Relaxed crystal structures

Tl4Br3Cl (P4/mmm), relaxed in r2SCAN+rVV10:
{"group": "P4/mmm", "cell": {"a": 3.909, "c": 15.632}, "sites": [["Tl", "2g", 0, 0, 0.1273], ["Tl", "2g", 0, 0, 0.3822], ["Br", "1c", 0.5, 0.5, 0], ["Br", "2h", 0.5, 0.5, 0.2547], ["Cl", "1d", 0.5, 0.5, 0.5]]}

TlInBr2 (Fm-3m), relaxed in r2SCAN+rVV10:
{"group": "Fm-3m", "cell": {"a": 7.874}, "sites": [["Tl", "4a", 0, 0, 0], ["In", "4b", 0.5, 0.5, 0.5], ["Br", "8c", 0.25, 0.25, 0.25]]}

Tl2ICl (Fm-3m), relaxed in r2SCAN+rVV10:
{"group": "Fm-3m", "cell": {"a": 8.017}, "sites": [["Cl", "4a", 0, 0, 0], ["I", "4b", 0.5, 0.5, 0.5], ["Tl", "8c", 0.25, 0.25, 0.25]]}

Tl2InBr2Cl (P-3m1), relaxed in r2SCAN+rVV10:
{"group": "P-3m1", "cell": {"a": 5.49, "c": 6.776}, "sites": [["In", "1a", 0, 0, 0], ["Tl", "2d", "1/3", "2/3", 0.3407], ["Cl", "1b", 0, 0, 0.5], ["Br", "2d", "1/3", "2/3", 0.8323]]}

Tl3InCl4 (R-3m), relaxed in r2SCAN+rVV10:
{"group": "R-3m", "cell": {"a": 5.358, "c": 26.248}, "sites": [["In", "3a", 0, 0, 0], ["Tl", "3b", 0, 0, 0.5], ["Tl", "6c", 0, 0, 0.2504], ["Cl", "6c", 0, 0, 0.1247], ["Cl", "6c", 0, 0, 0.3747]]}

Tl3InCl4 (Pmm2), relaxed in r2SCAN+rVV10:
{"group": "Pmm2", "cell": {"a": 4.182, "b": 4.652, "c": 12.011}, "sites": [["In", "1a", 0, 0, 0.385], ["Tl", "1b", 0, 0.5, 0.6052], ["Tl", "1c", 0.5, 0, 0.8869], ["Tl", "1d", 0.5, 0.5, 0.106], ["Cl", "1a", 0, 0, 0.1529], ["Cl", "1b", 0, 0.5, 0.8589], ["Cl", "1c", 0.5, 0, 0.6479], ["Cl", "1d", 0.5, 0.5, 0.3536]]}

Tl3InCl4 (Pmmn), relaxed in r2SCAN+rVV10:
{"group": "Pmmn", "origin": 2, "cell": {"a": 4.186, "b": 4.663, "c": 23.991}, "sites": [["In", "2a", 0.25, 0.25, 0.0691], ["Tl", "2a", 0.25, 0.25, 0.5698], ["Tl", "2b", 0.25, 0.75, 0.1795], ["Tl", "2b", 0.25, 0.75, 0.6802], ["Cl", "2a", 0.25, 0.25, 0.952], ["Cl", "2a", 0.25, 0.25, 0.4465], ["Cl", "2b", 0.25, 0.75, 0.3026], ["Cl", "2b", 0.25, 0.75, 0.8029]]}
